Relaxed structures: P63/mmc Ru(0001) on Fm-3m KBr(100)

10 cells of Ru(0001) on 3 of KBr(100), with [1-100] along [011]; the film is strained by +2.9% and −1.0% in the plane and −0.2% along its normal. The learned potential PET-MAD placed the film on the substrate, for up to three pairs of terminations. DFT then relaxed up to 6 Å on each side of the interface, with the rest of the substrate held and the rest of the film rigid, and the same atoms of each slab alone.

The strained slab of P63/mmc Ru(0001) alone (Ru60), relaxed in r2SCAN+rVV10:
60
Lattice="4.6282 0 0 0 13.8845 0 0 0 24" pbc="T T F"
Ru 2.278 0.027 6.769
Ru 4.592 1.415 6.769
Ru 2.278 2.804 6.769
Ru 4.592 4.192 6.769
Ru 2.278 5.581 6.769
Ru 4.592 6.969 6.769
Ru 2.278 8.357 6.769
Ru 4.592 9.746 6.769
Ru 2.278 11.134 6.769
Ru 4.592 12.523 6.769
Ru 0.715 0.027 8.801
Ru 3.029 1.415 8.801
Ru 0.715 2.804 8.801
Ru 3.029 4.192 8.801
Ru 0.715 5.58 8.801
Ru 3.029 6.969 8.801
Ru 0.715 8.357 8.801
Ru 3.029 9.746 8.801
Ru 0.715 11.134 8.801
Ru 3.029 12.523 8.801
Ru 2.275 0.027 10.918
Ru 4.589 1.415 10.918
Ru 2.275 2.804 10.918
Ru 4.589 4.192 10.918
Ru 2.275 5.581 10.918
Ru 4.589 6.969 10.918
Ru 2.275 8.357 10.918
Ru 4.589 9.746 10.918
Ru 2.275 11.134 10.918
Ru 4.589 12.523 10.918
Ru 0.718 0.027 13.053
Ru 3.032 1.415 13.053
Ru 0.718 2.804 13.053
Ru 3.032 4.192 13.053
Ru 0.718 5.581 13.053
Ru 3.032 6.969 13.053
Ru 0.718 8.357 13.053
Ru 3.032 9.746 13.053
Ru 0.718 11.134 13.053
Ru 3.032 12.523 13.053
Ru 2.276 0.027 15.196
Ru 4.59 1.416 15.196
Ru 2.276 2.804 15.196
Ru 4.59 4.193 15.196
Ru 2.276 5.581 15.196
Ru 4.59 6.97 15.196
Ru 2.276 8.358 15.196
Ru 4.59 9.747 15.196
Ru 2.276 11.135 15.196
Ru 4.59 12.523 15.196
Ru 0.712 0.028 17.24
Ru 3.026 1.416 17.24
Ru 0.712 2.804 17.24
Ru 3.026 4.193 17.24
Ru 0.712 5.582 17.24
Ru 3.026 6.97 17.24
Ru 0.712 8.358 17.24
Ru 3.026 9.747 17.24
Ru 0.712 11.135 17.24
Ru 3.026 12.524 17.24
